Relaxed structures from a DFT study of the Ru vacancy at the prismatic ⟨a⟩ edge dislocation in Ru (P63/mmc)

They can include metastable forms and reference structures, such as a clean host or a free molecule. Learned potentials proposed many of the starting structures, and made any amorphous part.

The defect in the dipole's cell (Ru647), relaxed in PBEsol with the first 430 atoms held:
647
Lattice="36.5623 0 0 1.2785 27.9945 0 0 0 8.4954" pbc="T T T"
Ru 24.765 1.202 0.001
Ru 27.54 1.221 0.001
Ru 21.99 1.262 0.001
Ru 30.333 1.317 0.001
Ru 19.19 1.385 0.001
Ru 33.139 1.44 0.001
Ru 16.396 1.511 0.001
Ru 13.59 1.647 0.001
Ru 35.95 1.571 0.001
Ru 10.767 1.772 0.001
Ru 26.142 3.534 0.001
Ru 20.654 3.629 0.001
Ru 23.401 3.554 0.001
Ru 28.887 3.576 0.001
Ru 17.89 3.741 0.001
Ru 31.65 3.666 0.001
Ru 34.426 3.784 0.001
Ru 0.657 3.914 0.001
Ru 15.121 3.865 0.001
Ru 12.313 3.998 0.001
Ru 3.474 4.056 0.001
Ru 9.509 4.143 0.001
Ru 6.395 4.243 0.001
Ru 22.066 5.915 0.001
Ru 24.777 5.869 0.001
Ru 27.488 5.876 0.001
Ru 30.207 5.932 0.001
Ru 19.352 6 0.001
Ru 32.933 6.026 0.001
Ru 16.627 6.112 0.001
Ru 35.669 6.143 0.001
Ru 13.882 6.231 0.001
Ru 1.887 6.271 0.001
Ru 4.671 6.44 0
Ru 8.126 6.424 0.002
Ru 11.076 6.373 0.001
Ru 23.445 8.224 0.001
Ru 26.122 8.202 0.002
Ru 28.802 8.229 0.001
Ru 20.774 8.295 0.001
Ru 31.477 8.304 0.001
Ru 18.115 8.397 0.001
Ru 34.137 8.417 0.001
Ru 15.479 8.521 0.001
Ru 36.764 8.554 0.001
Ru 2.775 8.739 0.001
Ru 12.884 8.674 0.001
Ru 5.314 8.927 0
Ru 10.343 8.872 0.001
Ru 7.816 8.973 0
Ru 24.787 10.545 0.002
Ru 27.44 10.544 0.001
Ru 22.142 10.601 0.001
Ru 30.089 10.6 0.002
Ru 19.509 10.702 0.001
Ru 32.725 10.705 0.001
Ru 16.89 10.828 0.001
Ru 35.343 10.842 0.001
Ru 1.378 11.002 0.001
Ru 14.286 10.968 0.001
Ru 11.699 11.111 0
Ru 23.478 12.915 0.002
Ru 26.106 12.871 0.002
Ru 28.738 12.902 0.002
Ru 20.863 13.015 0.002
Ru 31.356 13.002 0.001
Ru 18.256 13.143 0.001
Ru 33.964 13.14 0.001
Ru 15.657 13.281 0.001
Ru 24.801 15.219 0.002
Ru 27.408 15.195 0.002
Ru 22.201 15.318 0.001
Ru 30.01 15.296 0.002
Ru 32.605 15.429 0.001
Ru 19.609 15.453 0.001
Ru 17.01 15.596 0.001
Ru 26.113 17.502 0.002
Ru 23.556 17.621 0.002
Ru 28.656 17.57 0.002
Ru 31.23 17.734 0.002
Ru 20.979 17.776 0.001
Ru 18.384 17.911 0.001
Ru 24.909 19.923 0.001
Ru 22.401 20.035 0.002
Ru 27.337 19.977 0.003
Ru 29.827 19.96 0.001
Ru 19.825 20.2 0.001
Ru 32.367 20.16 0.001
Ru 17.189 20.329 0.001
Ru 24.338 22.386 0.001
Ru 27.632 22.355 0.001
Ru 30.596 22.431 0.001
Ru 21.509 22.469 0.001
Ru 18.721 22.591 0.001
Ru 26.011 24.479 0.002
Ru 28.972 24.601 0.001
Ru 23.066 24.681 0.001
Ru 20.261 24.809 0.001
Ru 31.834 24.757 0.001
Ru 17.467 24.945 0.001
Ru 24.633 26.893 0.001
Ru 27.444 26.863 0.001
Ru 21.782 27.03 0.001
Ru 30.282 26.962 0.001
Ru 33.114 27.098 0.001
Ru 18.981 27.157 0.001
Ru 16.175 27.292 0.001
Ru 26.152 0.435 2.125
Ru 23.372 0.461 2.125
Ru 28.958 0.516 2.125
Ru 20.559 0.578 2.125
Ru 31.766 0.639 2.125
Ru 17.763 0.703 2.125
Ru 14.957 0.839 2.125
Ru 34.579 0.771 2.125
Ru 12.157 0.965 2.125
Ru 22.014 2.82 2.125
Ru 24.768 2.768 2.125
Ru 27.522 2.782 2.125
Ru 19.245 2.928 2.125
Ru 30.288 2.863 2.125
Ru 16.472 3.05 2.125
Ru 33.07 2.978 2.125
Ru 35.86 3.106 2.125
Ru 2.108 3.243 2.125
Ru 13.678 3.187 2.125
Ru 10.872 3.315 2.124
Ru 4.968 3.399 2.125
Ru 7.934 3.515 2.124
Ru 23.413 5.112 2.125
Ru 26.134 5.093 2.125
Ru 28.861 5.13 2.125
Ru 20.689 5.183 2.125
Ru 31.595 5.213 2.125
Ru 17.957 5.288 2.125
Ru 34.339 5.323 2.125
Ru 0.541 5.446 2.125
Ru 15.217 5.404 2.125
Ru 12.43 5.527 2.125
Ru 3.346 5.568 2.125
Ru 6.318 5.638 2.125
Ru 9.603 5.611 2.124
Ru 24.779 7.427 2.125
Ru 27.469 7.432 2.125
Ru 22.092 7.472 2.125
Ru 30.161 7.484 2.125
Ru 19.414 7.556 2.125
Ru 32.845 7.577 2.125
Ru 16.748 7.666 2.125
Ru 35.508 7.695 2.125
Ru 1.57 7.84 2.125
Ru 14.112 7.795 2.125
Ru 4.108 8.04 2.125
Ru 6.596 8.019 2.122
Ru 11.534 7.96 2.124
Ru 9.025 8.075 2.125
Ru 23.453 9.779 2.125
Ru 26.115 9.755 2.125
Ru 28.778 9.782 2.125
Ru 20.803 9.855 2.125
Ru 31.433 9.858 2.125
Ru 18.169 9.961 2.125
Ru 34.069 9.974 2.125
Ru 15.552 10.085 2.125
Ru 36.681 10.11 2.125
Ru 12.957 10.219 2.124
Ru 2.706 10.267 2.124
Ru 10.38 10.374 2.124
Ru 24.786 12.099 2.125
Ru 27.429 12.095 2.126
Ru 22.152 12.162 2.125
Ru 30.068 12.155 2.125
Ru 19.533 12.269 2.125
Ru 32.691 12.267 2.125
Ru 16.926 12.399 2.125
Ru 35.298 12.409 2.125
Ru 14.328 12.541 2.125
Ru 26.103 14.41 2.126
Ru 28.726 14.444 2.126
Ru 23.483 14.462 2.125
Ru 20.877 14.573 2.125
Ru 31.336 14.554 2.125
Ru 18.28 14.714 2.125
Ru 33.936 14.703 2.125
Ru 15.679 14.852 2.125
Ru 27.396 16.73 2.126
Ru 24.816 16.764 2.125
Ru 29.973 16.85 2.126
Ru 22.238 16.884 2.125
Ru 19.65 17.027 2.125
Ru 32.559 16.998 2.125
Ru 17.046 17.167 2.125
Ru 26.119 19.024 2.126
Ru 23.592 19.123 2.125
Ru 28.622 19.073 2.126
Ru 21.052 19.321 2.125
Ru 31.161 19.262 2.125
Ru 18.457 19.474 2.125
Ru 22.864 21.622 2.125
Ru 25.816 21.575 2.124
Ru 29.276 21.558 2.126
Ru 32.054 21.729 2.125
Ru 20.056 21.765 2.125
Ru 17.312 21.883 2.125
Ru 27.551 23.753 2.124
Ru 24.431 23.853 2.125
Ru 30.466 23.945 2.125
Ru 21.627 23.997 2.125
Ru 18.818 24.131 2.125
Ru 26.044 26.086 2.125
Ru 23.173 26.223 2.125
Ru 28.871 26.155 2.125
Ru 20.35 26.348 2.125
Ru 31.738 26.294 2.125
Ru 17.544 26.485 2.125
Ru 24.765 1.202 4.249
Ru 27.54 1.221 4.249
Ru 21.99 1.262 4.249
Ru 30.333 1.317 4.249
Ru 19.19 1.385 4.249
Ru 33.139 1.44 4.249
Ru 16.396 1.511 4.249
Ru 13.59 1.647 4.249
Ru 35.95 1.571 4.249
Ru 10.767 1.772 4.249
Ru 26.142 3.534 4.249
Ru 20.654 3.629 4.249
Ru 23.401 3.554 4.249
Ru 28.887 3.576 4.249
Ru 17.89 3.741 4.249
Ru 31.65 3.666 4.249
Ru 34.426 3.784 4.249
Ru 0.657 3.914 4.249
Ru 15.121 3.864 4.249
Ru 12.313 3.998 4.249
Ru 3.474 4.056 4.248
Ru 9.509 4.143 4.249
Ru 6.395 4.243 4.249
Ru 22.066 5.915 4.249
Ru 24.777 5.869 4.249
Ru 27.488 5.876 4.249
Ru 30.207 5.932 4.249
Ru 19.352 6 4.249
Ru 32.933 6.026 4.249
Ru 16.627 6.112 4.249
Ru 35.669 6.143 4.249
Ru 13.882 6.231 4.248
Ru 1.887 6.271 4.248
Ru 4.671 6.439 4.248
Ru 8.126 6.424 4.25
Ru 11.076 6.373 4.249
Ru 23.445 8.224 4.249
Ru 26.122 8.202 4.249
Ru 28.802 8.229 4.249
Ru 20.774 8.295 4.249
Ru 31.477 8.304 4.249
Ru 18.115 8.397 4.249
Ru 34.137 8.417 4.249
Ru 15.479 8.521 4.249
Ru 36.764 8.554 4.249
Ru 2.775 8.739 4.248
Ru 12.884 8.674 4.248
Ru 5.314 8.927 4.248
Ru 10.343 8.872 4.249
Ru 7.816 8.973 4.247
Ru 24.787 10.545 4.249
Ru 27.44 10.544 4.249
Ru 22.142 10.601 4.249
Ru 30.089 10.6 4.249
Ru 19.509 10.702 4.249
Ru 32.725 10.705 4.249
Ru 16.89 10.828 4.249
Ru 35.343 10.842 4.249
Ru 1.378 11.002 4.248
Ru 14.286 10.968 4.249
Ru 11.699 11.111 4.248
Ru 23.478 12.915 4.249
Ru 26.106 12.871 4.249
Ru 28.738 12.902 4.249
Ru 20.863 13.015 4.249
Ru 31.356 13.002 4.249
Ru 18.256 13.143 4.249
Ru 33.964 13.14 4.249
Ru 15.657 13.281 4.249
Ru 24.801 15.219 4.25
Ru 27.408 15.195 4.249
Ru 22.201 15.318 4.249
Ru 30.01 15.296 4.249
Ru 32.605 15.429 4.249
Ru 19.609 15.453 4.249
Ru 17.01 15.596 4.249
Ru 26.113 17.502 4.25
Ru 23.556 17.621 4.249
Ru 28.656 17.57 4.25
Ru 31.23 17.734 4.249
Ru 20.979 17.776 4.249
Ru 18.384 17.911 4.249
Ru 24.909 19.923 4.249
Ru 22.401 20.035 4.249
Ru 29.827 19.96 4.249
Ru 19.825 20.2 4.249
Ru 32.367 20.16 4.249
Ru 17.189 20.329 4.249
Ru 24.338 22.386 4.249
Ru 27.632 22.355 4.248
Ru 30.596 22.431 4.249
Ru 21.509 22.469 4.249
Ru 18.721 22.591 4.249
Ru 26.011 24.479 4.25
Ru 28.972 24.601 4.249
Ru 23.066 24.681 4.249
Ru 20.261 24.809 4.249
Ru 31.834 24.757 4.249
Ru 17.467 24.945 4.249
Ru 24.633 26.893 4.249
Ru 27.444 26.863 4.249
Ru 21.782 27.03 4.249
Ru 30.282 26.962 4.249
Ru 33.114 27.098 4.249
Ru 18.981 27.157 4.249
Ru 16.175 27.292 4.249
Ru 27.337 19.977 4.251
Ru 26.152 0.435 6.373
Ru 23.372 0.461 6.373
Ru 28.958 0.516 6.373
Ru 20.559 0.578 6.373
Ru 31.766 0.639 6.373
Ru 17.763 0.703 6.373
Ru 14.957 0.839 6.372
Ru 34.579 0.771 6.373
Ru 12.157 0.965 6.373
Ru 22.014 2.82 6.373
Ru 24.768 2.768 6.373
Ru 27.522 2.782 6.373
Ru 19.245 2.928 6.373
Ru 30.288 2.863 6.373
Ru 16.472 3.05 6.373
Ru 33.07 2.978 6.373
Ru 35.86 3.106 6.372
Ru 2.108 3.243 6.372
Ru 13.678 3.187 6.373
Ru 10.872 3.315 6.372
Ru 4.968 3.399 6.372
Ru 7.934 3.515 6.372
Ru 23.413 5.112 6.373
Ru 26.134 5.093 6.373
Ru 28.861 5.13 6.373
Ru 20.689 5.183 6.373
Ru 31.595 5.213 6.373
Ru 17.957 5.288 6.373
Ru 34.339 5.323 6.372
Ru 0.541 5.446 6.372
Ru 15.217 5.404 6.373
Ru 12.43 5.527 6.373
Ru 3.346 5.568 6.373
Ru 6.318 5.638 6.373
Ru 9.602 5.611 6.372
Ru 24.779 7.427 6.373
Ru 27.469 7.432 6.373
Ru 22.092 7.472 6.373
Ru 30.161 7.484 6.373
Ru 19.414 7.556 6.373
Ru 32.845 7.577 6.372
Ru 16.748 7.666 6.373
Ru 35.508 7.695 6.373
Ru 1.57 7.84 6.373
Ru 14.112 7.795 6.372
Ru 4.108 8.04 6.372
Ru 6.596 8.019 6.37
Ru 11.534 7.96 6.372
Ru 9.025 8.075 6.372
Ru 23.453 9.779 6.373
Ru 26.115 9.755 6.373
Ru 28.778 9.782 6.373
Ru 20.803 9.855 6.373
Ru 31.433 9.858 6.373
Ru 18.169 9.961 6.373
Ru 34.069 9.974 6.373
Ru 15.552 10.085 6.372
Ru 36.681 10.11 6.372
Ru 12.957 10.219 6.372
Ru 2.706 10.267 6.372
Ru 10.38 10.374 6.372
Ru 24.786 12.099 6.373
Ru 27.429 12.095 6.373
Ru 22.152 12.162 6.373
Ru 30.068 12.155 6.373
Ru 19.533 12.269 6.373
Ru 32.691 12.267 6.373
Ru 16.926 12.399 6.372
Ru 35.298 12.409 6.372
Ru 14.328 12.541 6.372
Ru 26.103 14.41 6.373
Ru 28.726 14.444 6.373
Ru 23.483 14.462 6.373
Ru 20.877 14.573 6.373
Ru 31.336 14.554 6.373
Ru 18.28 14.714 6.372
Ru 33.936 14.703 6.373
Ru 15.679 14.852 6.372
Ru 27.396 16.73 6.373
Ru 24.816 16.764 6.373
Ru 29.973 16.85 6.373
Ru 22.238 16.884 6.373
Ru 19.65 17.027 6.373
Ru 32.559 16.998 6.373
Ru 17.046 17.167 6.372
Ru 26.119 19.024 6.374
Ru 23.592 19.123 6.373
Ru 28.622 19.073 6.373
Ru 21.052 19.321 6.373
Ru 31.161 19.262 6.373
Ru 18.457 19.474 6.373
Ru 22.864 21.622 6.372
Ru 25.816 21.575 6.371
Ru 29.276 21.558 6.373
Ru 32.054 21.729 6.372
Ru 20.056 21.765 6.373
Ru 17.312 21.883 6.372
Ru 27.551 23.753 6.372
Ru 24.431 23.853 6.372
Ru 30.466 23.945 6.373
Ru 21.627 23.997 6.372
Ru 18.818 24.131 6.372
Ru 26.044 26.086 6.373
Ru 23.173 26.223 6.373
Ru 28.871 26.155 6.373
Ru 20.35 26.348 6.372
Ru 31.738 26.294 6.373
Ru 17.544 26.485 6.372
Ru 2.203 1.705 0.001
Ru 5.069 1.843 0.001
Ru 7.898 1.908 0.001
Ru 3.964 11.151 0
Ru 9.12 11.233 0
Ru 6.54 11.269 0
Ru 36.563 13.297 0.001
Ru 2.6 13.447 0
Ru 13.059 13.423 0.001
Ru 10.453 13.535 0
Ru 5.21 13.556 0
Ru 7.835 13.589 0
Ru 35.201 15.591 0.001
Ru 1.247 15.732 0
Ru 14.403 15.726 0.001
Ru 3.871 15.848 0
Ru 11.783 15.833 0.001
Ru 6.507 15.908 0
Ru 9.148 15.902 0
Ru 33.818 17.89 0.001
Ru 15.767 18.034 0.001
Ru 36.431 18.026 0
Ru 2.505 18.141 0
Ru 13.133 18.142 0.001
Ru 5.157 18.231 0
Ru 10.483 18.217 0
Ru 7.824 18.257 0
Ru 34.993 20.303 0.001
Ru 1.097 20.423 0.001
Ru 14.522 20.438 0.001
Ru 3.789 20.505 0
Ru 11.84 20.524 0
Ru 6.468 20.566 0
Ru 9.146 20.561 -0.001
Ru 33.401 22.553 0.001
Ru 15.98 22.707 0.001
Ru 36.164 22.676 0.001
Ru 2.348 22.783 0
Ru 13.248 22.811 0.001
Ru 5.093 22.863 0
Ru 7.79 22.899 0
Ru 10.521 22.881 0
Ru 34.643 24.893 0.001
Ru 37.434 25.02 0.001
Ru 3.654 25.13 0
Ru 14.693 25.066 0.001
Ru 6.417 25.214 0
Ru 9.168 25.223 0.001
Ru 11.923 25.175 0
Ru 35.926 27.228 0.001
Ru 2.176 27.359 0.001
Ru 13.378 27.416 0.001
Ru 4.98 27.481 0.001
Ru 10.566 27.533 0
Ru 7.788 27.561 0
Ru 0.828 0.9 2.125
Ru 3.658 1.036 2.124
Ru 6.498 1.133 2.124
Ru 9.306 1.1 2.125
Ru 5.28 10.431 2.124
Ru 7.822 10.497 2.124
Ru 1.332 12.572 2.125
Ru 3.927 12.706 2.125
Ru 11.735 12.679 2.125
Ru 6.529 12.805 2.124
Ru 9.135 12.78 2.124
Ru 36.536 14.86 2.125
Ru 2.585 15.002 2.126
Ru 13.071 14.981 2.124
Ru 5.2 15.1 2.121
Ru 7.829 15.13 2.121
Ru 10.453 15.086 2.126
Ru 35.156 17.158 2.124
Ru 1.211 17.294 2.123
Ru 14.427 17.294 2.124
Ru 3.847 17.402 2.123
Ru 11.795 17.394 2.123
Ru 6.497 17.464 2.123
Ru 9.15 17.454 2.124
Ru 33.736 19.446 2.125
Ru 15.82 19.598 2.125
Ru 36.369 19.585 2.127
Ru 2.464 19.692 2.124
Ru 13.156 19.703 2.127
Ru 5.169 19.789 2.134
Ru 7.782 19.815 2.133
Ru 10.489 19.769 2.124
Ru 34.835 21.855 2.125
Ru 1.01 21.972 2.122
Ru 14.584 21.994 2.125
Ru 3.741 22.061 2.123
Ru 6.451 22.083 2.132
Ru 9.152 22.121 2.122
Ru 11.868 22.08 2.122
Ru 33.285 24.085 2.125
Ru 36.078 24.214 2.124
Ru 2.293 24.329 2.122
Ru 16.048 24.254 2.125
Ru 5.056 24.42 2.124
Ru 10.535 24.439 2.122
Ru 13.283 24.365 2.124
Ru 7.793 24.462 2.123
Ru 34.554 26.428 2.125
Ru 14.748 26.61 2.125
Ru 37.366 26.557 2.125
Ru 3.609 26.674 2.127
Ru 11.947 26.731 2.125
Ru 6.399 26.777 2.123
Ru 9.172 26.786 2.127
Ru 2.204 1.704 4.249
Ru 5.069 1.842 4.248
Ru 7.897 1.907 4.248
Ru 3.964 11.153 4.248
Ru 9.12 11.234 4.248
Ru 6.54 11.271 4.248
Ru 36.563 13.299 4.248
Ru 2.601 13.447 4.248
Ru 13.058 13.424 4.248
Ru 10.453 13.536 4.248
Ru 5.209 13.558 4.248
Ru 7.835 13.591 4.248
Ru 35.202 15.592 4.249
Ru 1.248 15.734 4.248
Ru 14.401 15.727 4.248
Ru 11.782 15.836 4.248
Ru 3.883 15.869 4.248
Ru 6.508 15.902 4.247
Ru 9.137 15.923 4.248
Ru 33.819 17.89 4.249
Ru 15.766 18.035 4.249
Ru 36.433 18.025 4.248
Ru 2.503 18.14 4.248
Ru 13.131 18.14 4.248
Ru 5.166 18.231 4.248
Ru 10.484 18.216 4.248
Ru 7.814 18.258 4.248
Ru 34.994 20.304 4.249
Ru 1.122 20.424 4.248
Ru 14.521 20.439 4.248
Ru 3.794 20.512 4.247
Ru 11.815 20.526 4.248
Ru 9.14 20.568 4.248
Ru 33.403 22.552 4.249
Ru 15.978 22.706 4.249
Ru 36.165 22.674 4.248
Ru 2.344 22.786 4.248
Ru 5.088 22.85 4.248
Ru 13.247 22.809 4.248
Ru 7.795 22.889 4.248
Ru 10.524 22.883 4.248
Ru 34.645 24.893 4.249
Ru 37.433 25.02 4.248
Ru 3.671 25.11 4.248
Ru 14.691 25.066 4.249
Ru 6.417 25.213 4.248
Ru 9.154 25.202 4.248
Ru 11.922 25.174 4.248
Ru 35.927 27.227 4.249
Ru 2.176 27.356 4.249
Ru 13.376 27.416 4.249
Ru 4.984 27.48 4.248
Ru 10.566 27.531 4.248
Ru 7.784 27.559 4.248
Ru 0.829 0.9 6.372
Ru 3.658 1.036 6.372
Ru 6.498 1.133 6.372
Ru 9.306 1.1 6.372
Ru 5.28 10.431 6.371
Ru 7.822 10.496 6.371
Ru 1.332 12.572 6.372
Ru 3.927 12.706 6.371
Ru 11.735 12.679 6.372
Ru 6.529 12.805 6.371
Ru 9.135 12.779 6.371
Ru 36.536 14.86 6.372
Ru 2.585 15.002 6.37
Ru 13.071 14.981 6.372
Ru 5.2 15.1 6.374
Ru 7.829 15.13 6.374
Ru 10.453 15.086 6.37
Ru 35.156 17.158 6.373
Ru 1.211 17.294 6.373
Ru 14.427 17.294 6.373
Ru 3.847 17.402 6.372
Ru 11.796 17.394 6.373
Ru 6.497 17.463 6.372
Ru 9.15 17.454 6.372
Ru 33.736 19.446 6.372
Ru 15.82 19.598 6.372
Ru 36.369 19.585 6.37
Ru 2.465 19.691 6.372
Ru 13.156 19.703 6.37
Ru 5.168 19.789 6.362
Ru 7.783 19.815 6.362
Ru 10.489 19.769 6.372
Ru 34.835 21.855 6.372
Ru 1.01 21.972 6.374
Ru 14.584 21.994 6.372
Ru 3.741 22.06 6.373
Ru 6.452 22.083 6.363
Ru 9.152 22.121 6.373
Ru 11.868 22.08 6.374
Ru 33.285 24.085 6.372
Ru 36.078 24.214 6.372
Ru 2.292 24.329 6.374
Ru 16.048 24.254 6.372
Ru 5.056 24.42 6.372
Ru 10.535 24.439 6.374
Ru 13.283 24.365 6.372
Ru 7.793 24.462 6.372
Ru 34.554 26.428 6.372
Ru 14.747 26.61 6.372
Ru 37.366 26.557 6.372
Ru 3.609 26.674 6.37
Ru 11.947 26.731 6.372
Ru 6.399 26.777 6.373
Ru 9.172 26.786 6.369

The defect in the perfect supercell (Ru255), relaxed in PBEsol with the first 38 atoms held:
255
Lattice="21.528 0 0 10.764 18.6438 0 0 0 8.4954" pbc="T T T"
Ru 10.762 1.553 0
Ru 10.762 6.214 0
Ru 9.417 8.544 0
Ru 12.108 8.544 0
Ru 16.144 10.874 0
Ru 26.908 10.874 0
Ru 20.181 13.205 0
Ru 22.872 13.205 0
Ru 21.526 15.535 0
Ru 10.766 3.108 2.124
Ru 10.766 7.769 2.124
Ru 6.729 10.1 2.124
Ru 14.802 10.1 2.124
Ru 18.839 12.43 2.124
Ru 21.53 12.43 2.124
Ru 24.221 12.43 2.124
Ru 20.184 14.761 2.124
Ru 22.875 14.761 2.124
Ru 21.53 17.091 2.124
Ru 10.762 1.553 4.248
Ru 10.762 6.214 4.248
Ru 9.417 8.544 4.248
Ru 12.108 8.544 4.248
Ru 16.144 10.874 4.248
Ru 26.908 10.874 4.248
Ru 20.181 13.205 4.248
Ru 22.872 13.205 4.248
Ru 21.526 15.535 4.248
Ru 10.766 3.108 6.372
Ru 10.766 7.769 6.372
Ru 6.729 10.1 6.372
Ru 14.802 10.1 6.372
Ru 18.839 12.43 6.372
Ru 21.53 12.43 6.372
Ru 24.221 12.43 6.372
Ru 20.184 14.761 6.372
Ru 22.875 14.761 6.372
Ru 21.53 17.091 6.372
Ru 2.671 1.55 0.002
Ru 5.35 1.553 0
Ru 8.07 1.552 0.001
Ru 13.454 1.552 0.001
Ru 16.174 1.553 0.002
Ru 18.851 1.551 0.001
Ru 4.033 3.882 0.001
Ru 6.724 3.88 0.001
Ru 9.413 3.882 0
Ru 12.11 3.882 0.001
Ru 14.801 3.88 0.001
Ru 17.491 3.882 0.001
Ru 20.192 3.867 0
Ru 22.861 3.868 0.002
Ru 5.377 6.213 0.001
Ru 8.069 6.212 0.001
Ru 13.455 6.212 0.001
Ru 16.148 6.213 0.001
Ru 18.85 6.187 0.001
Ru 21.527 6.214 0.001
Ru 24.202 6.187 0
Ru 6.723 8.542 0
Ru 14.801 8.542 0.001
Ru 17.491 8.543 0.001
Ru 20.182 8.542 0.001
Ru 22.87 8.541 0.001
Ru 25.562 8.543 0.001
Ru 8.072 10.877 0.001
Ru 10.762 10.877 0.001
Ru 13.452 10.877 0.001
Ru 18.836 10.872 0.001
Ru 21.526 10.872 0
Ru 24.216 10.872 0.001
Ru 9.415 13.209 0.001
Ru 12.109 13.208 0.001
Ru 14.798 13.206 0.001
Ru 17.488 13.207 0.001
Ru 25.564 13.207 0
Ru 28.253 13.205 0.001
Ru 10.761 15.536 0.001
Ru 16.143 15.538 0.001
Ru 18.833 15.536 0
Ru 24.218 15.536 0.001
Ru 26.909 15.538 0.001
Ru 13.437 15.561 0.001
Ru 29.614 15.561 0.001
Ru 12.099 17.883 0
Ru 14.8 17.866 0.001
Ru 17.486 17.866 0.001
Ru 20.178 17.866 0.001
Ru 22.874 17.866 0
Ru 25.565 17.866 0.001
Ru 28.252 17.865 0
Ru 30.95 17.88 0.001
Ru 1.316 0.797 2.116
Ru 4.036 0.775 2.125
Ru 6.723 0.781 2.123
Ru 9.419 0.778 2.124
Ru 12.113 0.778 2.124
Ru 14.808 0.781 2.123
Ru 17.497 0.776 2.126
Ru 20.216 0.796 2.115
Ru 2.685 3.104 2.126
Ru 5.38 3.109 2.127
Ru 8.073 3.108 2.124
Ru 13.459 3.108 2.125
Ru 16.152 3.108 2.128
Ru 18.849 3.104 2.127
Ru 21.531 3.071 2.116
Ru 4.037 5.435 2.127
Ru 6.728 5.438 2.124
Ru 9.42 5.439 2.124
Ru 12.112 5.439 2.124
Ru 14.804 5.438 2.125
Ru 17.496 5.435 2.127
Ru 20.188 5.435 2.125
Ru 22.872 5.438 2.125
Ru 5.383 7.768 2.124
Ru 8.075 7.769 2.124
Ru 13.458 7.769 2.124
Ru 16.149 7.768 2.124
Ru 18.839 7.763 2.123
Ru 21.53 7.771 2.125
Ru 24.22 7.762 2.123
Ru 9.421 10.1 2.124
Ru 12.111 10.101 2.124
Ru 17.493 10.098 2.124
Ru 20.184 10.098 2.125
Ru 22.876 10.098 2.125
Ru 25.566 10.099 2.124
Ru 8.075 12.432 2.124
Ru 10.766 12.432 2.124
Ru 13.456 12.432 2.124
Ru 16.146 12.431 2.124
Ru 26.913 12.431 2.124
Ru 9.422 14.765 2.128
Ru 12.109 14.764 2.127
Ru 14.797 14.764 2.123
Ru 17.492 14.761 2.125
Ru 25.567 14.761 2.125
Ru 28.263 14.765 2.123
Ru 10.767 17.102 2.127
Ru 13.455 17.096 2.125
Ru 16.149 17.09 2.125
Ru 18.838 17.093 2.125
Ru 24.221 17.092 2.125
Ru 26.911 17.091 2.126
Ru 29.603 17.095 2.126
Ru 2.679 1.543 4.249
Ru 18.847 1.542 4.248
Ru 5.375 1.554 4.248
Ru 8.071 1.552 4.248
Ru 13.453 1.552 4.248
Ru 16.15 1.553 4.249
Ru 21.527 1.552 4.249
Ru 4.03 3.88 4.248
Ru 6.724 3.882 4.248
Ru 9.416 3.883 4.248
Ru 12.108 3.882 4.248
Ru 14.799 3.882 4.249
Ru 17.494 3.88 4.249
Ru 20.194 3.877 4.249
Ru 22.859 3.878 4.249
Ru 5.378 6.213 4.248
Ru 8.071 6.213 4.248
Ru 13.454 6.213 4.248
Ru 16.145 6.213 4.248
Ru 18.838 6.209 4.249
Ru 21.526 6.213 4.248
Ru 24.215 6.208 4.248
Ru 6.725 8.543 4.248
Ru 14.799 8.543 4.248
Ru 17.49 8.544 4.248
Ru 20.18 8.543 4.249
Ru 22.872 8.543 4.248
Ru 25.562 8.544 4.248
Ru 8.071 10.875 4.248
Ru 10.762 10.875 4.248
Ru 13.453 10.875 4.248
Ru 18.835 10.874 4.248
Ru 21.526 10.873 4.248
Ru 24.217 10.873 4.248
Ru 9.416 13.206 4.249
Ru 12.108 13.206 4.248
Ru 14.799 13.205 4.248
Ru 17.489 13.205 4.248
Ru 25.563 13.205 4.248
Ru 28.253 13.205 4.248
Ru 10.762 15.54 4.249
Ru 13.45 15.54 4.249
Ru 16.143 15.536 4.248
Ru 18.834 15.536 4.248
Ru 24.218 15.536 4.248
Ru 26.909 15.535 4.248
Ru 29.602 15.54 4.249
Ru 12.109 17.88 4.248
Ru 14.798 17.866 4.248
Ru 17.489 17.867 4.248
Ru 20.18 17.866 4.248
Ru 22.872 17.866 4.248
Ru 25.563 17.867 4.248
Ru 28.253 17.866 4.249
Ru 30.942 17.881 4.248
Ru 1.317 0.796 6.38
Ru 4.036 0.776 6.372
Ru 6.723 0.781 6.374
Ru 9.419 0.778 6.373
Ru 12.112 0.778 6.373
Ru 14.809 0.781 6.375
Ru 17.497 0.776 6.373
Ru 20.216 0.796 6.385
Ru 2.684 3.103 6.372
Ru 5.38 3.108 6.37
Ru 8.073 3.108 6.372
Ru 13.459 3.108 6.373
Ru 16.152 3.108 6.37
Ru 18.849 3.104 6.372
Ru 21.531 3.071 6.38
Ru 4.036 5.436 6.37
Ru 6.728 5.438 6.372
Ru 9.42 5.439 6.372
Ru 12.112 5.439 6.372
Ru 14.805 5.438 6.373
Ru 17.495 5.435 6.37
Ru 20.188 5.436 6.373
Ru 22.872 5.438 6.372
Ru 5.382 7.768 6.372
Ru 8.074 7.769 6.372
Ru 13.458 7.769 6.372
Ru 16.149 7.768 6.373
Ru 18.84 7.763 6.374
Ru 21.53 7.771 6.372
Ru 24.22 7.763 6.374
Ru 9.421 10.1 6.372
Ru 12.111 10.101 6.372
Ru 17.494 10.098 6.373
Ru 20.183 10.099 6.372
Ru 22.876 10.099 6.372
Ru 25.566 10.098 6.373
Ru 8.075 12.432 6.373
Ru 10.766 12.433 6.373
Ru 13.456 12.432 6.373
Ru 16.146 12.431 6.373
Ru 26.913 12.431 6.373
Ru 9.422 14.765 6.37
Ru 12.109 14.764 6.37
Ru 14.797 14.765 6.374
Ru 17.492 14.761 6.372
Ru 25.568 14.761 6.372
Ru 28.263 14.765 6.375
Ru 10.767 17.101 6.372
Ru 13.456 17.096 6.373
Ru 16.149 17.091 6.372
Ru 18.838 17.092 6.372
Ru 24.222 17.093 6.372
Ru 26.91 17.09 6.372
Ru 29.603 17.095 6.372
